Relaxed surfaces of CdZn4Te4S (Imm2)

Miller indices refer to the conventional cell with roughly a = 4.3 Å, b = 21.6 Å, c = 6.1 Å. A slab's termination, or an adsorbate's site, needn't be the most stable one. Unless it was free, the lattice is the bulk crystal's, which may come from another functional.

A (010) slab (1 Cd, 1 S, 4 Te and 4 Zn atoms), relaxed in r2SCAN+rVV10 with the first 2 atoms held:
10
Lattice="4.276 0 0 0 6.0392 0 0 0 22.9686" pbc="T T F"
Zn 2.138 3.329 11.282
Te 0 1.814 11.464
Te 0 1.751 6.967
Zn 2.138 2.89 7.857
Cd 0 0.059 9.216
S 2.138 4.63 9.341
Te 2.138 4.863 13.459
Zn 0 0.364 13.7
Zn 2.138 2.906 15.142
Te 0 1.71 15.94

A (100) slab (5 Cd, 5 S, 20 Te and 20 Zn atoms), relaxed in r2SCAN+rVV10:
50
Lattice="6.0392 0 0 0 21.1903 0 0 0 22.9319" pbc="T T F"
Te 1.839 2.175 6.971
Te 1.862 6.484 6.959
Te 1.862 14.706 6.959
Te 1.839 19.016 6.971
S 1.615 10.595 7.18
Zn 0.656 4.341 7.693
Zn 0.636 8.63 7.686
Zn 0.636 12.56 7.686
Zn 0.656 16.849 7.693
Cd 0.35 0 7.788
Zn 3.166 1.978 9.223
Zn 3.177 6.304 9.231
Zn 3.177 14.887 9.231
Zn 3.166 19.212 9.223
Te 4.708 4.16 9.326
Te 4.723 8.436 9.346
Cd 2.941 10.595 9.335
Te 4.723 12.755 9.346
Te 4.708 17.03 9.326
S 4.443 0 9.361
Cd 5.901 0 11.466
Te 1.717 2.141 11.466
Zn 0.195 4.307 11.466
Te 1.738 6.44 11.466
Zn 0.221 8.625 11.466
S 1.488 10.595 11.466
Zn 0.221 12.565 11.466
Te 1.738 14.75 11.466
Zn 0.195 16.884 11.466
Te 1.717 19.049 11.466
S 4.443 0 13.571
Te 4.708 4.16 13.606
Te 4.723 8.436 13.586
Cd 2.941 10.595 13.597
Te 4.723 12.755 13.586
Te 4.708 17.03 13.606
Zn 3.166 1.978 13.709
Zn 3.177 6.304 13.701
Zn 3.177 14.887 13.701
Zn 3.166 19.212 13.709
Cd 0.35 0 15.144
Zn 0.656 4.341 15.239
Zn 0.636 8.63 15.246
Zn 0.636 12.56 15.246
Zn 0.656 16.849 15.239
S 1.615 10.595 15.752
Te 1.839 2.175 15.961
Te 1.862 6.484 15.973
Te 1.862 14.706 15.973
Te 1.839 19.016 15.961

A (010) slab (1 Cd, 1 S, 4 Te and 4 Zn atoms), relaxed in r2SCAN+rVV10:
10
Lattice="4.276 0 0 0 6.0392 0 0 0 22.9862" pbc="T T F"
Te 2.138 4.753 7.149
Zn 0 6.025 7.747
Te 0 1.952 9.377
Zn 2.138 3.496 9.47
Cd 0 0.107 11.493
S 2.138 4.704 11.493
Zn 2.138 3.496 13.516
Te 0 1.952 13.609
Zn 0 6.025 15.239
Te 2.138 4.753 15.838

A (152) slab (5 Cd, 5 S, 20 Te and 20 Zn atoms), relaxed in r2SCAN+rVV10 with the first 10 atoms held:
50
Lattice="10.4694 0 0 3.4974 12.259 0 0 0 23.2149" pbc="T T F"
S 4.407 9.747 11.513
Cd 6.976 9.781 11.454
Te 4.536 2.215 11.629
Zn 3.671 11.96 11.596
Zn 7.16 2.347 11.718
Zn 3.672 4.687 11.653
Te 11.517 4.83 11.724
Te 8.027 7.185 11.666
Te 11.52 12.12 11.684
Zn 10.648 7.341 11.761
Te 4.469 2.208 7.174
Te 11.447 4.623 7.187
Te 7.974 7.249 7.227
Te 4.473 9.486 7.192
S 11.254 12.184 7.229
Cd 13.63 11.829 7.789
Zn 6.919 1.904 7.881
Zn 3.432 4.441 7.937
Zn 10.415 6.845 7.918
Zn 6.928 9.497 7.964
Cd 10.421 11.011 9.306
Zn 3.69 1.006 9.367
Zn 7.201 6.024 9.416
S 7.862 11.006 9.391
Te 8.049 3.531 9.531
Zn 10.691 3.631 9.501
Te 1.067 1.133 9.58
Te 4.563 6.063 9.589
Te 11.552 8.457 9.558
Zn 3.733 8.602 9.551
S 11.435 8.554 13.607
Te 1.059 1.029 13.742
Cd 3.543 8.6 13.683
Te 4.548 5.961 13.77
Zn 10.693 10.775 13.816
Te 8.047 10.899 13.795
Zn 3.696 1.125 13.92
Zn 10.682 3.532 13.901
Te 8.036 3.575 13.87
Zn 7.173 6.08 13.949
Cd 10.326 7.002 15.24
Zn 6.891 9.186 15.335
Zn 6.888 1.874 15.437
Zn 3.434 11.737 15.446
Zn 3.405 4.406 15.458
S 7.906 7.223 15.798
Te 11.424 11.869 16.103
Te 4.447 2.18 16.196
Te 11.422 4.653 16.166
Te 4.483 9.516 16.175

A (110) slab (6 Cd, 6 S, 24 Te and 24 Zn atoms), relaxed in r2SCAN+rVV10 with the first 22 atoms held:
60
Lattice="11.2226 0 0 3.2499 11.633 0 0 0 26.9544" pbc="T T F"
Te 3.828 0.18 11.381
Te 5.453 5.996 11.381
Zn 6.26 1.055 11.806
Zn 7.885 6.872 11.806
Te 9.527 4.861 12.235
Te 11.152 10.678 12.235
Cd 10.41 0.237 12.658
Cd 12.035 6.053 12.658
Te 2.34 3.734 13.08
Te 3.965 9.55 13.08
Zn 4.787 4.602 13.509
Zn 6.412 10.419 13.509
Te 6.412 2.593 13.934
Te 8.037 8.41 13.934
Zn 8.884 3.467 14.367
Zn 10.509 9.284 14.367
S 10.387 1.724 14.753
S 12.012 7.54 14.753
Zn 1.353 2.436 15.14
Zn 2.978 8.253 15.14
Te 3.014 0.407 15.573
Te 4.639 6.224 15.573
Te 4.489 0.015 6.931
Te 10.4 4.389 7.806
Te 11.907 10.286 7.814
Zn 6.695 0.3 8.018
Te 3.152 3.298 8.622
Zn 9.326 6.437 8.562
Te 4.742 9.145 8.665
Zn 6.924 10.518 9.034
Cd 14.191 11.203 9.036
Cd 12.721 5.399 9.127
Te 7.249 2.308 9.686
Zn 5.297 3.983 9.786
Te 8.719 8.422 9.846
Zn 9.705 3.253 10.131
Zn 11.313 9.151 10.079
S 11.222 1.529 10.599
S 12.8 7.387 10.622
Zn 2.248 2.237 10.873
Zn 3.845 8.104 10.854
Zn 5.401 1.441 16.095
Zn 7.046 7.179 16.071
Te 8.69 5.09 16.418
Te 10.278 10.964 16.379
Cd 9.587 0.357 16.78
Cd 11.247 6.236 16.827
Te 1.746 4.024 17.209
Te 3.161 9.741 17.333
Zn 5.722 10.151 17.251
Zn 7.867 3.239 18.047
Zn 4.364 5.115 18.005
Zn 9.677 9.079 18.021
Zn 11.087 2.954 18.322
Te 5.419 2.734 18.352
Te 7.208 8.445 18.382
S 9.394 1.799 18.939
S 11.141 7.634 18.914
Zn 13.394 7.849 18.956
Te 3.85 6.416 20.09
